Relaxed structures: Pnnm NiSb2(010) on Cmc21 Bi2GeO5(100)

3 cells of NiSb2(010) on 2 of Bi2GeO5(100), with [100] along [001]; the film is strained by +3.6% and −5.0% in the plane and +0.7% along its normal. The learned potential PET-MAD placed the film on the substrate, for up to three pairs of terminations. DFT then relaxed up to 6 Å on each side of the interface, with the rest of the substrate held and the rest of the film rigid, and the same atoms of each slab alone.

The interface (24 Bi, 12 Ge, 12 Ni, 60 O and 24 Sb atoms), relaxed in r2SCAN+rVV10:
132
Lattice="5.356 0 0 0 10.9673 0 0 0 50.4" pbc="T T F"
O 4.488 0.635 7.142
O 1.809 4.865 7.14
O 4.488 6.119 7.142
O 1.809 10.349 7.14
Bi 2.648 1.027 8.034
Bi 5.326 4.469 8.029
Bi 2.648 6.511 8.034
Bi 5.326 9.953 8.029
O 0.733 0.476 9.521
O 3.412 5.014 9.519
O 0.733 5.96 9.521
O 3.412 10.497 9.519
O 3.947 2.351 10.353
O 1.27 3.139 10.351
O 3.947 7.835 10.353
O 1.27 8.623 10.351
Ge 0.226 1.696 10.64
Ge 2.904 3.795 10.638
Ge 0.226 7.18 10.64
Ge 2.904 9.279 10.638
O 0.362 1.156 12.287
O 3.04 4.335 12.285
O 0.362 6.64 12.287
O 3.04 9.819 12.285
Bi 2.695 1.226 13.285
Bi 0.017 4.258 13.285
Bi 2.695 6.71 13.285
Bi 0.017 9.741 13.285
O 4.139 0.052 14.555
O 1.461 2.69 14.585
O 4.139 2.794 14.585
O 1.461 5.431 14.555
O 4.139 5.536 14.555
O 1.461 8.173 14.585
O 4.139 8.278 14.585
O 1.461 10.915 14.555
Bi 0.017 1.516 15.855
Bi 2.695 3.968 15.855
Bi 0.017 6.999 15.855
Bi 2.695 9.451 15.855
O 3.13 1.806 16.968
O 0.452 3.678 16.968
O 3.13 7.29 16.968
O 0.452 9.161 16.968
O 1.132 0.492 18.488
Ge 2.844 1.027 18.488
Ge 0.166 4.457 18.488
O 3.81 4.992 18.488
O 1.132 5.975 18.488
Ge 2.844 6.511 18.488
Ge 0.166 9.94 18.488
O 3.81 10.476 18.488
O 3.13 1.806 20.008
O 0.452 3.678 20.008
O 3.13 7.29 20.008
O 0.452 9.161 20.008
Bi 0.017 1.516 21.121
Bi 2.695 3.968 21.121
Bi 0.017 6.999 21.121
Bi 2.695 9.451 21.121
O 4.139 0.052 22.42
O 1.461 2.69 22.391
O 4.139 2.794 22.391
O 1.461 5.431 22.42
O 4.139 5.536 22.42
O 1.461 8.173 22.391
O 4.139 8.278 22.391
O 1.461 10.915 22.42
Bi 2.695 1.226 23.69
Bi 0.017 4.258 23.69
Bi 2.695 6.71 23.69
Bi 0.017 9.741 23.69
O 3.014 9.8 24.588
O 2.878 4.502 24.692
O 0.237 6.555 24.661
O 0.472 0.987 24.947
Ge 2.779 9.249 26.21
O 3.827 2.452 26.292
Ge 2.784 3.878 26.308
Ge 0.103 7.178 26.268
Ge 0.121 1.811 26.434
O 1.092 8.681 26.385
O 3.792 7.778 26.543
O 1.137 3.279 26.613
O 3.097 10.414 27.424
O 3.315 4.991 27.542
O 0.623 6.13 27.537
O 0.196 1.04 27.993
Bi 4.918 10.101 28.626
Bi 2.466 6.527 28.819
Bi 5.25 4.29 29.098
O 1.701 4.961 29.913
O 4.406 6.1 29.94
O 3.485 10.553 30.145
Bi 2.12 1.25 30.51
O 0.621 10.676 30.555
Sb 4.614 3.07 31.922
Sb 4.366 6.529 31.994
Sb 4.521 10.365 32.037
Ni 3.114 1.276 32.931
Ni 3.156 8.468 32.943
Ni 3.12 4.708 33.064
Sb 1.554 6.616 33.597
Sb 1.598 10.318 33.694
Sb 1.461 3.018 33.753
Sb 4.309 8.475 35.143
Sb 4.258 1.174 35.181
Sb 4.285 4.827 35.227
Ni 0.474 6.656 36.036
Ni 0.473 10.33 36.026
Ni 0.446 2.977 36.073
Sb 2.02 1.173 36.929
Sb 1.988 4.822 36.944
Sb 2.031 8.492 36.893
Sb 4.669 3.004 38.321
Sb 4.669 6.66 38.321
Sb 4.669 10.315 38.321
Ni 3.128 1.175 39.2
Ni 3.128 4.831 39.2
Ni 3.128 8.487 39.2
Sb 1.603 3.003 40.048
Sb 1.603 6.659 40.048
Sb 1.603 10.315 40.048
Sb 4.088 1.172 41.652
Sb 4.088 4.828 41.652
Sb 4.088 8.483 41.652
Ni 0.407 3 42.169
Ni 0.407 6.655 42.169
Ni 0.407 10.311 42.169
Sb 1.699 1.172 43.324
Sb 1.699 4.828 43.324
Sb 1.699 8.484 43.324

The strained slab of Pnnm NiSb2(010) alone (12 Ni and 24 Sb atoms), relaxed in r2SCAN+rVV10:
36
Lattice="5.356 0 0 0 10.9673 0 0 0 25.6" pbc="T T F"
Sb 3.981 3.124 7.069
Sb 3.982 6.784 7.068
Sb 3.983 10.437 7.065
Ni 2.653 1.295 8.226
Ni 2.653 4.955 8.226
Ni 2.653 8.612 8.227
Sb 1.002 3.125 8.791
Sb 1.001 6.783 8.792
Sb 0.999 10.437 8.792
Sb 3.906 1.298 10.328
Sb 3.907 4.954 10.327
Sb 3.906 8.61 10.329
Ni 0.05 3.126 11.229
Ni 0.05 6.782 11.229
Ni 0.049 10.438 11.229
Sb 1.605 1.298 12.088
Sb 1.605 4.954 12.087
Sb 1.605 8.61 12.088
Sb 4.268 3.126 13.491
Sb 4.268 6.782 13.491
Sb 4.268 10.438 13.491
Ni 2.727 1.298 14.37
Ni 2.727 4.954 14.37
Ni 2.727 8.609 14.37
Sb 1.202 3.125 15.218
Sb 1.202 6.781 15.218
Sb 1.202 10.437 15.218
Sb 3.687 1.294 16.823
Sb 3.687 4.95 16.823
Sb 3.687 8.606 16.823
Ni 0.007 3.122 17.339
Ni 0.007 6.778 17.339
Ni 0.007 10.433 17.339
Sb 1.299 1.295 18.494
Sb 1.299 4.951 18.494
Sb 1.299 8.606 18.494
